Relaxed structures from a DFT study of AlCl3 adsorbed on GaN(10-10), with one F on each top Ga and one H on each top N

They can include metastable forms and reference structures, such as a clean host or a free molecule. Learned potentials proposed many of the starting structures, and made any amorphous part.

A slab (AlCl3F12Ga48H12N48), relaxed in r2SCAN+rVV10 with the first 60 atoms held:
124
Lattice="10.8451 0 0 -4.9375 9.0948 0 0 0 33" pbc="T T F"
F 1.775 0.061 5
F 4.566 1.577 5.001
F 7.358 3.093 5.001
F -0.695 4.609 5
F 2.098 6.124 5
F 4.889 7.641 5
H 8.356 1.256 5.646
H 0.303 2.772 5.646
H 3.095 4.287 5.646
H 5.887 5.803 5.646
H -2.166 7.319 5.646
H 0.626 8.835 5.646
Ga 1.409 0.735 6.594
N 8.537 0.923 6.599
Ga 4.201 2.25 6.594
N 0.484 2.439 6.599
Ga 6.993 3.766 6.594
N 3.276 3.954 6.599
Ga -1.06 5.282 6.594
N 6.068 5.47 6.599
Ga 1.732 6.798 6.594
N -1.985 6.986 6.599
Ga 4.524 8.314 6.594
N 0.807 8.502 6.599
Ga 6.811 0.772 7.478
N 3.098 0.953 7.52
Ga -1.242 2.288 7.478
N 5.89 2.469 7.52
Ga 1.55 3.803 7.478
N -2.163 3.984 7.52
Ga 4.343 5.319 7.478
N 0.629 5.5 7.52
Ga -3.711 6.835 7.478
N 3.421 7.016 7.52
Ga -0.918 8.351 7.478
N -4.632 8.532 7.52
Ga 0 0 9.345
N 7.122 0.199 9.311
Ga 2.792 1.516 9.345
N -0.931 1.714 9.311
Ga 5.585 3.031 9.345
N 1.862 3.23 9.311
Ga -2.469 4.547 9.345
N 4.654 4.746 9.312
Ga 0.324 6.063 9.345
N -3.399 6.262 9.311
Ga 3.116 7.579 9.345
N -0.607 7.777 9.311
Ga 5.423 0 10.237
Ga 8.214 1.516 10.238
Ga 0.162 3.032 10.237
Ga 2.954 4.548 10.237
Ga 5.746 6.063 10.238
Ga -2.307 7.579 10.237
N 1.7 0.198 10.264
N 4.492 1.714 10.264
N 7.284 3.23 10.265
N -0.769 4.745 10.264
N 2.023 6.261 10.264
N 4.816 7.777 10.264
Ga 1.396 0.758 12.098
N 8.517 0.955 12.068
Ga 4.189 2.276 12.095
N 0.466 2.471 12.069
Ga 6.98 3.788 12.097
N 3.26 3.989 12.068
Ga -1.073 5.306 12.095
N 6.052 5.501 12.07
Ga 1.721 6.82 12.096
N -2.003 7.019 12.071
Ga 4.509 8.337 12.096
N 0.79 8.532 12.069
Ga 6.816 0.758 12.991
N 3.099 0.956 13.02
Ga 9.609 2.273 12.985
N 5.888 2.472 13.02
Ga 1.559 3.791 12.985
N -2.164 3.99 13.022
Ga 4.35 5.307 12.991
N 0.625 5.504 13.022
Ga 7.137 6.821 12.982
N 3.419 7.019 13.019
Ga -0.908 8.341 12.981
N 6.21 8.533 13.02
N 7.116 0.188 14.81
N 9.911 1.708 14.806
N 1.868 3.23 14.806
N 4.665 4.745 14.81
N -3.393 6.258 14.82
N -0.609 7.77 14.82
Ga 10.82 0.012 14.854
Ga 2.795 1.543 14.854
Ga 5.581 3.047 14.856
Ga 8.368 4.553 14.856
Ga 0.323 6.072 14.855
Ga 3.103 7.59 14.856
Ga -2.32 7.603 15.644
N 1.706 0.187 15.704
Ga 8.224 1.486 15.737
N 4.521 1.68 15.728
Ga 0.178 3.002 15.726
N 7.309 3.188 15.722
Ga 2.973 4.523 15.737
N -0.752 4.714 15.733
N 2.044 6.217 15.722
N 4.827 7.734 15.727
Ga 5.755 6.039 15.76
Ga 0.5 9.074 15.76
H 1.544 0.486 16.676
H 4.32 1.985 16.688
H 7.119 3.525 16.673
H -0.897 4.98 16.71
H 1.865 6.561 16.672
H 4.681 8.068 16.687
F 8.553 0.802 17.327
F 0.514 2.383 17.336
F 3.367 3.875 17.327
F 6.236 5.263 17.278
F 0.888 8.248 17.278
F -2.009 7.021 17.407
Cl 3.396 0.652 18.702
Cl 6.287 8.116 18.696
Al -2.465 7.848 18.966
Cl -1.773 6.556 20.437

A slab (AlCl3F12Ga48H12N48), relaxed in r2SCAN+rVV10 with the first 60 atoms held:
124
Lattice="10.8451 0 0 -4.9375 9.0948 0 0 0 33" pbc="T T F"
F 1.775 0.061 5
F 4.566 1.577 5.001
F 7.358 3.093 5.001
F -0.695 4.609 5
F 2.098 6.124 5
F 4.889 7.641 5
H 8.356 1.256 5.646
H 0.303 2.772 5.646
H 3.095 4.287 5.646
H 5.887 5.803 5.646
H -2.166 7.319 5.646
H 0.626 8.835 5.646
Ga 1.409 0.735 6.594
N 8.537 0.923 6.599
Ga 4.201 2.25 6.594
N 0.484 2.439 6.599
Ga 6.993 3.766 6.594
N 3.276 3.954 6.599
Ga -1.06 5.282 6.594
N 6.068 5.47 6.599
Ga 1.732 6.798 6.594
N -1.985 6.986 6.599
Ga 4.524 8.314 6.594
N 0.807 8.502 6.599
Ga 6.811 0.772 7.478
N 3.098 0.953 7.52
Ga -1.242 2.288 7.478
N 5.89 2.469 7.52
Ga 1.55 3.803 7.478
N -2.163 3.984 7.52
Ga 4.343 5.319 7.478
N 0.629 5.5 7.52
Ga -3.711 6.835 7.478
N 3.421 7.016 7.52
Ga -0.918 8.351 7.478
N -4.632 8.532 7.52
Ga 0 0 9.345
N 7.122 0.199 9.311
Ga 2.792 1.516 9.345
N -0.931 1.714 9.311
Ga 5.585 3.031 9.345
N 1.862 3.23 9.311
Ga -2.469 4.547 9.345
N 4.654 4.746 9.312
Ga 0.324 6.063 9.345
N -3.399 6.262 9.311
Ga 3.116 7.579 9.345
N -0.607 7.777 9.311
Ga 5.423 0 10.237
Ga 8.214 1.516 10.238
Ga 0.162 3.032 10.237
Ga 2.954 4.548 10.237
Ga 5.746 6.063 10.238
Ga -2.307 7.579 10.237
N 1.7 0.198 10.264
N 4.492 1.714 10.264
N 7.284 3.23 10.265
N -0.769 4.745 10.264
N 2.023 6.261 10.264
N 4.816 7.777 10.264
Ga 1.396 0.757 12.097
N 8.521 0.956 12.067
Ga 4.187 2.273 12.096
N 0.465 2.47 12.067
Ga 6.98 3.79 12.099
N 3.255 3.984 12.065
Ga -1.071 5.305 12.098
N 6.053 5.505 12.075
Ga 1.716 6.821 12.096
N -2.004 7.016 12.073
Ga 4.512 8.337 12.098
N 0.79 8.535 12.062
Ga 6.817 0.76 12.98
N 3.096 0.958 13.02
Ga -1.234 2.275 12.987
N 5.886 2.474 13.023
Ga 1.553 3.79 12.986
N -2.167 3.99 13.026
Ga 4.341 5.303 12.972
N 0.627 5.504 13.024
Ga -3.696 6.82 12.996
N 3.417 7.017 13.02
Ga -0.909 8.342 12.982
N -4.63 8.529 13.026
N 7.118 0.198 14.798
N -0.924 1.71 14.805
N 1.863 3.225 14.805
N 4.65 4.736 14.798
Ga 3.087 7.599 14.85
N -0.604 7.779 14.794
Ga -0.002 0.023 14.857
Ga 2.785 1.532 14.855
Ga 5.579 3.037 14.86
Ga -2.464 4.543 14.868
Ga 0.307 6.079 14.862
N 7.45 6.248 14.854
Ga 5.72 6.074 15.642
N 1.724 0.166 15.729
Ga 8.232 1.48 15.729
N 4.508 1.68 15.735
Ga 0.177 3.004 15.744
N 7.303 3.184 15.73
Ga 2.953 4.523 15.734
N -0.743 4.702 15.732
N 2.038 6.228 15.734
N 4.817 7.753 15.714
Ga 0.495 9.07 15.734
Ga -2.28 7.573 15.757
H 1.533 0.482 16.687
H 4.326 2.008 16.69
H 7.205 3.459 16.715
H -0.934 5.026 16.689
H 1.86 6.562 16.688
H 4.679 8.065 16.683
F 8.609 0.796 17.309
F 0.571 2.313 17.318
F 3.342 3.84 17.315
F 5.775 5.27 17.334
F -1.685 6.885 17.268
F 0.915 8.411 17.315
Cl 6.593 7.766 18.657
Cl 8.17 4.405 18.832
Al 6.448 5.654 18.967
Cl 5.031 5.079 20.372

A slab (AlCl3F12Ga48H12N48), relaxed in r2SCAN+rVV10 with the first 60 atoms held:
124
Lattice="10.8451 0 0 -4.9375 9.0948 0 0 0 33" pbc="T T F"
F 1.775 0.061 5
F 4.566 1.577 5.001
F 7.358 3.093 5.001
F -0.695 4.609 5
F 2.098 6.124 5
F 4.889 7.641 5
H 8.356 1.256 5.646
H 0.303 2.772 5.646
H 3.095 4.287 5.646
H 5.887 5.803 5.646
H -2.166 7.319 5.646
H 0.626 8.835 5.646
Ga 1.409 0.735 6.594
N 8.537 0.923 6.599
Ga 4.201 2.25 6.594
N 0.484 2.439 6.599
Ga 6.993 3.766 6.594
N 3.276 3.954 6.599
Ga -1.06 5.282 6.594
N 6.068 5.47 6.599
Ga 1.732 6.798 6.594
N -1.985 6.986 6.599
Ga 4.524 8.314 6.594
N 0.807 8.502 6.599
Ga 6.811 0.772 7.478
N 3.098 0.953 7.52
Ga -1.242 2.288 7.478
N 5.89 2.469 7.52
Ga 1.55 3.803 7.478
N -2.163 3.984 7.52
Ga 4.343 5.319 7.478
N 0.629 5.5 7.52
Ga -3.711 6.835 7.478
N 3.421 7.016 7.52
Ga -0.918 8.351 7.478
N -4.632 8.532 7.52
Ga 0 0 9.345
N 7.122 0.199 9.311
Ga 2.792 1.516 9.345
N -0.931 1.714 9.311
Ga 5.585 3.031 9.345
N 1.862 3.23 9.311
Ga -2.469 4.547 9.345
N 4.654 4.746 9.312
Ga 0.324 6.063 9.345
N -3.399 6.262 9.311
Ga 3.116 7.579 9.345
N -0.607 7.777 9.311
Ga 5.423 0 10.237
Ga 8.214 1.516 10.238
Ga 0.162 3.032 10.237
Ga 2.954 4.548 10.237
Ga 5.746 6.063 10.238
Ga -2.307 7.579 10.237
N 1.7 0.198 10.264
N 4.492 1.714 10.264
N 7.284 3.23 10.265
N -0.769 4.745 10.264
N 2.023 6.261 10.264
N 4.816 7.777 10.264
Ga 1.396 0.757 12.095
N 8.516 0.956 12.071
Ga 4.19 2.273 12.093
N 0.464 2.469 12.065
Ga 6.982 3.792 12.098
N 3.258 3.986 12.065
Ga -1.077 5.306 12.094
N 6.055 5.505 12.068
Ga 1.719 6.821 12.097
N -2.003 7.021 12.076
Ga 4.514 8.339 12.092
N 0.785 8.532 12.079
Ga 6.82 0.755 12.987
N 3.104 0.95 13.013
Ga -1.237 2.28 12.985
N 5.891 2.466 13.017
Ga 1.552 3.795 12.976
N -2.166 3.993 13.026
Ga 4.351 5.31 12.978
N 0.619 5.507 13.015
Ga -3.704 6.824 12.998
N 3.423 7.025 13.012
Ga -0.915 8.329 13.003
N 6.209 8.535 13.016
Ga 10.829 0.022 14.846
N 7.123 0.183 14.829
Ga 2.777 1.543 14.833
N 9.905 1.714 14.804
Ga 5.582 3.059 14.843
N 1.857 3.226 14.789
N 4.666 4.746 14.791
N -3.391 6.269 14.826
Ga -2.474 4.571 14.864
Ga 0.321 6.053 14.858
Ga 3.129 7.582 14.852
N -0.61 7.761 14.864
Ga 5.423 0.004 15.683
N 1.706 0.199 15.687
Ga 8.226 1.514 15.733
N 4.509 1.687 15.718
Ga 0.179 3.003 15.734
N 7.297 3.206 15.718
Ga 2.981 4.505 15.708
N -0.75 4.704 15.736
Ga 5.755 6.04 15.749
N 2.064 6.203 15.661
N 4.844 7.751 15.732
Ga -2.33 7.58 15.787
H 1.53 0.519 16.646
H 4.318 2.028 16.668
H 7.109 3.53 16.674
H -0.849 5.014 16.71
H 1.923 6.392 16.656
H 4.641 8.042 16.697
F 0.533 2.296 17.31
F 3.336 3.771 17.274
F 6.083 5.268 17.303
F 8.503 0.918 17.364
F 0.824 8.635 17.478
Cl -2.216 7.141 17.882
F 0.579 6.072 18.024
Cl 3.282 7.181 18.715
Al 1.175 7.444 18.801
Cl 0.283 8.142 20.533

A slab (AlCl3F12Ga48H12N48), relaxed in r2SCAN+rVV10 with the first 60 atoms held:
124
Lattice="10.8451 0 0 -4.9375 9.0948 0 0 0 33" pbc="T T F"
F 1.775 0.061 5
F 4.566 1.577 5.001
F 7.358 3.093 5.001
F -0.695 4.609 5
F 2.098 6.124 5
F 4.889 7.641 5
H 8.356 1.256 5.646
H 0.303 2.772 5.646
H 3.095 4.287 5.646
H 5.887 5.803 5.646
H -2.166 7.319 5.646
H 0.626 8.835 5.646
Ga 1.409 0.735 6.594
N 8.537 0.923 6.599
Ga 4.201 2.25 6.594
N 0.484 2.439 6.599
Ga 6.993 3.766 6.594
N 3.276 3.954 6.599
Ga -1.06 5.282 6.594
N 6.068 5.47 6.599
Ga 1.732 6.798 6.594
N -1.985 6.986 6.599
Ga 4.524 8.314 6.594
N 0.807 8.502 6.599
Ga 6.811 0.772 7.478
N 3.098 0.953 7.52
Ga -1.242 2.288 7.478
N 5.89 2.469 7.52
Ga 1.55 3.803 7.478
N -2.163 3.984 7.52
Ga 4.343 5.319 7.478
N 0.629 5.5 7.52
Ga -3.711 6.835 7.478
N 3.421 7.016 7.52
Ga -0.918 8.351 7.478
N -4.632 8.532 7.52
Ga 0 0 9.345
N 7.122 0.199 9.311
Ga 2.792 1.516 9.345
N -0.931 1.714 9.311
Ga 5.585 3.031 9.345
N 1.862 3.23 9.311
Ga -2.469 4.547 9.345
N 4.654 4.746 9.312
Ga 0.324 6.063 9.345
N -3.399 6.262 9.311
Ga 3.116 7.579 9.345
N -0.607 7.777 9.311
Ga 5.423 0 10.237
Ga 8.214 1.516 10.238
Ga 0.162 3.032 10.237
Ga 2.954 4.548 10.237
Ga 5.746 6.063 10.238
Ga -2.307 7.579 10.237
N 1.7 0.198 10.264
N 4.492 1.714 10.264
N 7.284 3.23 10.265
N -0.769 4.745 10.264
N 2.023 6.261 10.264
N 4.816 7.777 10.264
Ga 1.397 0.756 12.098
N 8.519 0.956 12.07
Ga 4.19 2.275 12.095
N 0.467 2.47 12.073
Ga 6.976 3.79 12.096
N 3.259 3.988 12.07
Ga -1.073 5.305 12.094
N 6.05 5.504 12.071
Ga 1.721 6.823 12.096
N -2.003 7.018 12.07
Ga 4.508 8.335 12.094
N 0.789 8.534 12.069
Ga 6.814 0.762 12.986
N 3.098 0.959 13.015
Ga 9.609 2.271 12.984
N 5.885 2.475 13.024
Ga 1.564 3.788 12.985
N 8.681 3.983 13.017
Ga 4.349 5.309 12.991
N 0.63 5.499 13.015
Ga -3.704 6.824 12.992
N 3.419 7.022 13.023
Ga -0.914 8.34 12.989
N 6.205 8.533 13.014
N 7.126 0.204 14.803
N -0.922 1.702 14.826
N 1.875 3.215 14.825
Ga 8.355 4.566 14.842
N 4.647 4.745 14.813
Ga 0.316 6.092 14.838
N 7.444 6.258 14.817
N -0.607 7.777 14.812
Ga 2.802 1.511 14.859
Ga 5.569 3.051 14.862
Ga 3.105 7.604 14.858
Ga 5.896 9.085 14.851
N 1.716 0.143 15.668
Ga 8.208 1.506 15.733
N 4.517 1.684 15.734
Ga 0.168 3.033 15.651
N 7.298 3.209 15.72
Ga 2.962 4.551 15.738
N -0.749 4.709 15.694
N 2.029 6.242 15.712
N 4.825 7.743 15.743
Ga 0.5 9.076 15.744
Ga 5.753 6.041 15.752
Ga -2.287 7.541 15.764
H 1.614 0.373 16.66
H 4.293 1.949 16.702
H 7.12 3.536 16.676
H -0.91 5.015 16.661
H 1.854 6.564 16.671
H 4.685 8.077 16.705
F 6.082 5.296 17.317
F 0.964 8.407 17.31
F 8.57 0.942 17.357
F 3.189 4.023 17.4
F 0.447 2.647 17.466
Cl -1.897 6.889 17.779
F 2.744 1.413 17.959
Al 1.326 1.778 18.79
Cl -4.672 9.035 18.858
Cl 1.376 3.04 20.429

A slab (F12Ga48H12N48), relaxed in r2SCAN+rVV10 with the first 60 atoms held:
120
Lattice="10.8451 0 0 -4.9375 9.0948 0 0 0 29" pbc="T T F"
F 1.775 0.061 5
F 4.566 1.577 5.001
F 7.358 3.093 5.001
F -0.695 4.609 5
F 2.098 6.124 5
F 4.889 7.641 5
H 8.356 1.256 5.646
H 0.303 2.772 5.646
H 3.095 4.287 5.646
H 5.887 5.803 5.646
H -2.166 7.319 5.646
H 0.626 8.835 5.646
Ga 1.409 0.735 6.594
N 8.537 0.923 6.599
Ga 4.201 2.25 6.594
N 0.484 2.439 6.599
Ga 6.993 3.766 6.594
N 3.276 3.954 6.599
Ga -1.06 5.282 6.594
N 6.068 5.47 6.599
Ga 1.732 6.798 6.594
N -1.985 6.986 6.599
Ga 4.524 8.314 6.594
N 0.807 8.502 6.599
Ga 6.811 0.772 7.478
N 3.098 0.953 7.52
Ga -1.242 2.288 7.478
N 5.89 2.469 7.52
Ga 1.55 3.803 7.478
N -2.163 3.984 7.52
Ga 4.343 5.319 7.478
N 0.629 5.5 7.52
Ga -3.711 6.835 7.478
N 3.421 7.016 7.52
Ga -0.918 8.351 7.478
N -4.632 8.532 7.52
Ga 0 0 9.345
N 7.122 0.199 9.311
Ga 2.792 1.516 9.345
N -0.931 1.714 9.311
Ga 5.585 3.031 9.345
N 1.862 3.23 9.311
Ga -2.469 4.547 9.345
N 4.654 4.746 9.312
Ga 0.324 6.063 9.345
N -3.399 6.262 9.311
Ga 3.116 7.579 9.345
N -0.607 7.777 9.311
Ga 5.423 0 10.237
Ga 8.214 1.516 10.238
Ga 0.162 3.032 10.237
Ga 2.954 4.548 10.237
Ga 5.746 6.063 10.238
Ga -2.307 7.579 10.237
N 1.7 0.198 10.264
N 4.492 1.714 10.264
N 7.284 3.23 10.265
N -0.769 4.745 10.264
N 2.023 6.261 10.264
N 4.816 7.777 10.264
Ga 1.396 0.758 12.096
N 8.519 0.955 12.068
Ga 4.188 2.274 12.096
N 0.466 2.471 12.068
Ga 6.98 3.79 12.097
N 3.259 3.987 12.068
Ga -1.073 5.306 12.096
N 6.051 5.502 12.069
Ga 1.719 6.821 12.096
N -2.002 7.018 12.068
Ga 4.511 8.337 12.096
N 0.79 8.534 12.068
Ga 6.818 0.758 12.986
N 3.097 0.956 13.021
Ga -1.234 2.274 12.986
N 5.888 2.471 13.022
Ga 1.558 3.79 12.986
N -2.164 3.987 13.022
Ga 4.35 5.306 12.986
N 0.627 5.503 13.021
Ga -3.703 6.821 12.986
N 3.42 7.019 13.021
Ga -0.911 8.337 12.986
N -4.633 8.534 13.022
N 7.124 0.194 14.81
N -0.929 1.71 14.81
N 1.864 3.226 14.809
N 4.656 4.742 14.81
N -3.397 6.258 14.81
N -0.605 7.774 14.81
Ga -0.008 0.014 14.854
Ga 2.785 1.53 14.854
Ga 5.576 3.046 14.854
Ga -2.477 4.562 14.854
Ga 0.315 6.078 14.854
Ga 3.108 7.593 14.853
N 1.718 0.165 15.732
Ga 8.227 1.493 15.734
N 4.51 1.681 15.732
Ga 0.174 3.009 15.734
N 7.302 3.197 15.731
Ga 2.966 4.525 15.734
N -0.751 4.712 15.731
Ga 5.758 6.041 15.736
N 2.041 6.228 15.731
Ga -2.295 7.556 15.735
N 4.833 7.744 15.732
Ga 0.497 9.072 15.735
H 1.537 0.498 16.684
H 4.33 2.014 16.685
H 7.122 3.529 16.685
H -0.931 5.045 16.685
H 1.861 6.561 16.684
H 4.652 8.077 16.684
F 8.59 0.819 17.328
F 0.54 2.336 17.328
F 3.333 3.853 17.328
F 6.126 5.367 17.328
F -1.929 6.883 17.328
F 0.862 8.398 17.328
